Relaxed crystal structures

BaAl2Se4 (P4/nbm), relaxed in PBE:
{"group": "P4/nbm", "origin": 1, "cell": {"a": 8.159, "c": 6.233}, "sites": [["Ba", "2a", 0, 0, 0], ["Al", "2c", 0, 0.5, 0], ["Al", "2d", 0, 0.5, 0.5], ["Se", "8m", 0.1605, 0.6605, 0.2492]]}

BaAu2Se2 (I41/amd), relaxed in PBE:
{"group": "I4_1/amd", "origin": 2, "cell": {"a": 6.724, "c": 13.58}, "sites": [["Ba", "4a", 0, 0.75, 0.125], ["Au", "8d", 0, 0, 0.5], ["Se", "8e", 0, 0.25, 0.6307]]}

Au2Se (Pn-3m), relaxed in PBE:
{"group": "Pn-3m", "origin": 1, "cell": {"a": 5.6}, "sites": [["Se", "2a", 0, 0, 0], ["Au", "4b", 0.25, 0.25, 0.25]]}
